Relaxed structures: Fm-3m PbSe(100) on R-3m SrZrN2(10-14)

5 cells of PbSe(100) on 4 of SrZrN2(10-14), with [031] along [4-40-1]; the film is strained by +3.0% and −1.9% in the plane and +0.1% along its normal. The learned potential PET-MAD placed the film on the substrate, for up to three pairs of terminations. DFT then relaxed up to 6 Å on each side of the interface, with the rest of the substrate held and the rest of the film rigid, and the same atoms of each slab alone.

The interface (80 N, 40 Pb, 40 Se, 40 Sr and 40 Zr atoms), relaxed in r2SCAN+rVV10:
240
Lattice="6.7395 7.0762 0 -6.7395 7.0762 0 0 0 60.48" pbc="T T F"
Sr -5.055 6.736 6.886
Sr -1.685 6.736 6.886
Sr 1.685 6.736 6.886
Sr 5.054 6.736 6.886
N -0.007 1.75 7.108
N -3.377 8.827 7.108
N -0.008 8.826 7.108
N 3.362 8.826 7.108
Zr -1.683 3.191 7.317
Zr 1.686 3.191 7.317
N -3.376 4.767 7.326
N -0.006 4.767 7.326
N 3.364 4.767 7.326
Zr -1.683 10.267 7.317
Zr 1.686 10.267 7.317
N -0.006 11.843 7.326
N -1.687 3.311 9.397
N 1.683 3.311 9.397
N -1.687 10.387 9.397
N 1.683 10.387 9.397
Zr -3.371 4.92 9.519
Zr -0.001 4.92 9.519
Zr 3.369 4.92 9.519
Zr -0.001 11.996 9.519
Sr 0.001 1.275 9.557
Sr -3.368 8.351 9.557
Sr 0.001 8.351 9.557
Sr 3.371 8.351 9.557
N -5.056 6.377 9.682
N -1.687 6.377 9.682
N 1.683 6.377 9.682
N 5.053 6.377 9.682
N -3.37 4.934 11.812
N 0 4.934 11.812
N 3.37 4.934 11.812
N 0 12.01 11.812
Sr -1.685 2.919 11.974
Sr 1.685 2.919 11.974
Zr -5.055 6.457 11.974
Zr -1.685 6.457 11.974
Zr 1.685 6.458 11.974
Zr 5.055 6.457 11.974
Sr -1.685 9.995 11.974
Sr 1.685 9.995 11.974
N 0 0.905 12.135
N -3.37 7.981 12.135
N 0 7.981 12.135
N 3.37 7.981 12.135
N -5.055 6.538 14.25
N -1.685 6.538 14.25
N 1.685 6.538 14.25
N 5.055 6.538 14.25
Zr 0 0.986 14.411
Sr -3.37 4.524 14.411
Sr 0 4.524 14.411
Sr 3.37 4.524 14.411
Zr -3.37 8.062 14.411
Zr 0 8.062 14.411
Zr 3.37 8.062 14.411
Sr 0 11.6 14.411
N -1.685 2.51 14.572
N 1.685 2.51 14.572
N -1.685 9.586 14.572
N 1.685 9.586 14.572
N 0 1.067 16.687
N -3.37 8.143 16.687
N 0 8.143 16.687
N 3.37 8.143 16.687
Zr -1.685 2.591 16.849
Zr 1.685 2.591 16.849
Sr -5.055 6.129 16.849
Sr -1.685 6.129 16.849
Sr 1.685 6.129 16.849
Sr 5.055 6.129 16.849
Zr -1.685 9.667 16.849
Zr 1.685 9.667 16.849
N -3.37 4.115 17.01
N 0 4.115 17.01
N 3.37 4.115 17.01
N 0 11.191 17.01
N -1.685 2.671 19.125
N 1.685 2.671 19.125
N -1.685 9.748 19.125
N 1.685 9.748 19.125
Sr 0 0.657 19.286
Zr -3.37 4.195 19.286
Zr 0 4.195 19.286
Zr 3.37 4.195 19.286
Sr -3.37 7.734 19.286
Sr 0 7.734 19.286
Sr 3.37 7.734 19.286
Zr 0 11.272 19.286
N -5.055 5.719 19.447
N -1.685 5.719 19.447
N 1.685 5.719 19.447
N 5.055 5.719 19.447
N -3.37 4.276 21.562
N 0 4.276 21.562
N 3.37 4.276 21.562
N 0 11.352 21.562
Sr -1.685 2.262 21.723
Sr 1.685 2.262 21.723
Zr -5.055 5.8 21.723
Zr -1.685 5.8 21.723
Zr 1.685 5.8 21.723
Zr 5.055 5.8 21.723
Sr -1.685 9.338 21.723
Sr 1.685 9.338 21.723
N 0 0.248 21.885
N -3.37 7.324 21.885
N 0 7.324 21.885
N 3.37 7.324 21.885
N -5.055 5.881 24
N -1.685 5.881 24
N 1.685 5.881 24
N 5.055 5.881 24
Zr 0 0.329 24.161
Sr -3.37 3.867 24.161
Sr 0 3.867 24.161
Sr 3.37 3.867 24.161
Zr -3.37 7.405 24.161
Zr 0 7.405 24.161
Zr 3.37 7.405 24.161
Sr 0 10.943 24.161
N -1.685 1.853 24.322
N 1.685 1.853 24.322
N -1.685 8.929 24.322
N 1.685 8.929 24.322
N -3.384 7.504 26.433
N 0.008 7.497 26.44
N -0.006 0.418 26.454
N 3.386 7.481 26.458
Zr -1.674 1.866 26.583
Zr 1.68 1.878 26.639
Sr -5.057 5.537 26.563
Sr -1.676 5.548 26.562
Zr -1.699 8.944 26.629
Zr 1.684 8.929 26.577
Sr 1.69 5.524 26.697
Sr 5.062 5.513 26.687
N 3.381 10.548 26.679
N 0.011 3.493 26.763
N 0 10.546 26.751
N -3.367 10.569 26.826
Zr -3.355 3.607 28.739
N 1.669 2.025 28.811
N -1.669 2.069 28.777
Zr -0.102 3.581 28.847
N -1.739 9.053 28.779
N 1.715 9.099 28.752
Zr 0.122 10.597 28.822
Zr -3.355 10.51 28.933
N -1.722 5.033 28.951
N 1.673 12.048 28.952
N 1.673 5.072 29.279
Sr -3.429 7.061 29.333
Sr 3.406 7.261 29.318
N -1.628 12.041 29.314
Sr 0.022 0.075 29.383
Sr -0.062 7.21 29.362
Pb 1.79 5.417 31.635
Pb -1.158 11.804 31.691
Se -4.919 6.201 32.144
Se 0.403 8.989 32.052
Se -3.501 10.085 32.067
Pb 2.99 10.281 32.137
Se -0.857 4.566 32.206
Se 4.517 7.551 32.171
Pb 0.423 1.813 32.397
Pb -2.139 7.378 32.483
Se 3.152 10.329 35.009
Pb -4.987 6.017 35.138
Pb 0.488 8.924 35.08
Se 0.478 1.819 35.215
Pb 3.18 3.367 35.218
Pb -0.806 4.63 35.177
Se 1.814 6.054 35.219
Pb 4.467 7.361 35.161
Se -2.218 7.473 35.217
Se -0.883 11.723 35.224
Pb 0.475 1.819 38.281
Se -0.873 4.65 38.281
Se -4.917 6.065 38.281
Pb 1.823 6.065 38.281
Pb -2.221 7.48 38.281
Se 4.518 7.48 38.281
Se 0.475 8.896 38.281
Se -3.569 10.311 38.281
Pb 3.171 10.311 38.281
Pb -0.873 11.726 38.281
Se 0.475 1.819 41.356
Pb -0.873 4.65 41.356
Pb -4.917 6.065 41.356
Se 1.823 6.065 41.356
Se -2.221 7.48 41.356
Pb 4.518 7.48 41.356
Pb 0.475 8.896 41.356
Pb -3.569 10.311 41.356
Se 3.171 10.311 41.356
Se -0.873 11.726 41.356
Pb 0.475 1.819 44.431
Se -0.873 4.65 44.431
Se -4.917 6.065 44.431
Pb 1.823 6.065 44.431
Pb -2.221 7.48 44.431
Se 4.518 7.48 44.431
Se 0.475 8.896 44.431
Se -3.569 10.311 44.431
Pb 3.171 10.311 44.431
Pb -0.873 11.726 44.431
Se 0.475 1.819 47.506
Pb -0.873 4.65 47.506
Pb -4.917 6.065 47.506
Se 1.823 6.065 47.506
Se -2.221 7.48 47.506
Pb 4.518 7.48 47.506
Pb 0.475 8.896 47.506
Pb -3.569 10.311 47.506
Se 3.171 10.311 47.506
Se -0.873 11.726 47.506
Pb 0.475 1.798 50.699
Se -0.87 4.6 50.695
Se -4.914 6.015 50.695
Pb 1.823 6.044 50.699
Se 4.521 7.43 50.695
Pb -2.221 7.459 50.699
Se 0.478 8.846 50.695
Se -3.566 10.261 50.695
Pb 3.171 10.29 50.699
Pb -0.873 11.705 50.699
Se 0.503 1.738 53.601
Pb 3.154 3.372 53.58
Pb -0.89 4.787 53.58
Se 1.851 5.984 53.601
Pb -4.934 6.202 53.58
Se -2.193 7.399 53.601
Pb 4.502 7.617 53.58
Pb 0.458 9.033 53.58
Se 3.199 10.229 53.601
Se -0.845 11.645 53.601

The strained slab of Fm-3m PbSe(100) alone (40 Pb and 40 Se atoms), relaxed in r2SCAN+rVV10:
80
Lattice="6.7395 7.0762 0 -6.7395 7.0762 0 0 0 34.56" pbc="T T F"
Pb 0.469 1.715 6.622
Se 3.146 3.312 6.56
Se -0.897 4.728 6.561
Pb 1.818 5.961 6.623
Se -4.941 6.144 6.561
Pb -2.226 7.375 6.624
Se 4.495 7.56 6.56
Se 0.451 8.975 6.563
Pb 3.166 10.206 6.625
Pb -0.879 11.622 6.623
Se 0.458 1.853 9.514
Pb -0.885 4.646 9.487
Pb -4.927 6.061 9.487
Se 1.805 6.098 9.515
Se -2.236 7.514 9.515
Pb 4.506 7.476 9.487
Pb 0.464 8.892 9.489
Pb -3.58 10.307 9.487
Se 3.155 10.345 9.516
Se -0.889 11.76 9.515
Pb 0.464 1.822 12.669
Se -0.884 4.653 12.669
Se -4.928 6.068 12.669
Pb 1.812 6.068 12.669
Pb -2.232 7.483 12.669
Se 4.508 7.483 12.669
Se 0.464 8.898 12.669
Se -3.58 10.313 12.669
Pb 3.16 10.313 12.669
Pb -0.884 11.729 12.669
Se 0.464 1.822 15.744
Pb -0.884 4.653 15.744
Pb -4.928 6.068 15.744
Se 1.812 6.068 15.744
Se -2.232 7.483 15.744
Pb 4.508 7.483 15.744
Pb 0.464 8.898 15.744
Pb -3.58 10.313 15.744
Se 3.16 10.313 15.744
Se -0.884 11.729 15.744
Pb 0.464 1.822 18.819
Se -0.884 4.653 18.819
Se -4.928 6.068 18.819
Pb 1.812 6.068 18.819
Pb -2.232 7.483 18.819
Se 4.508 7.483 18.819
Se 0.464 8.898 18.819
Se -3.58 10.313 18.819
Pb 3.16 10.313 18.819
Pb -0.884 11.729 18.819
Se 0.464 1.822 21.894
Pb -0.884 4.653 21.894
Pb -4.928 6.068 21.894
Se 1.812 6.068 21.894
Se -2.232 7.483 21.894
Pb 4.508 7.483 21.894
Pb 0.464 8.898 21.894
Pb -3.58 10.313 21.894
Se 3.16 10.313 21.894
Se -0.884 11.729 21.894
Pb 0.464 1.801 25.087
Se -0.881 4.603 25.083
Se -4.925 6.018 25.083
Pb 1.812 6.047 25.087
Se 4.511 7.433 25.083
Pb -2.232 7.462 25.087
Se 0.467 8.848 25.083
Se -3.577 10.264 25.083
Pb 3.16 10.292 25.087
Pb -0.884 11.708 25.087
Se 0.492 1.741 27.99
Pb 3.143 3.374 27.968
Pb -0.901 4.79 27.968
Se 1.84 5.987 27.99
Pb -4.944 6.205 27.968
Se -2.204 7.402 27.99
Pb 4.491 7.62 27.968
Pb 0.447 9.035 27.968
Se 3.188 10.232 27.99
Se -0.856 11.648 27.99
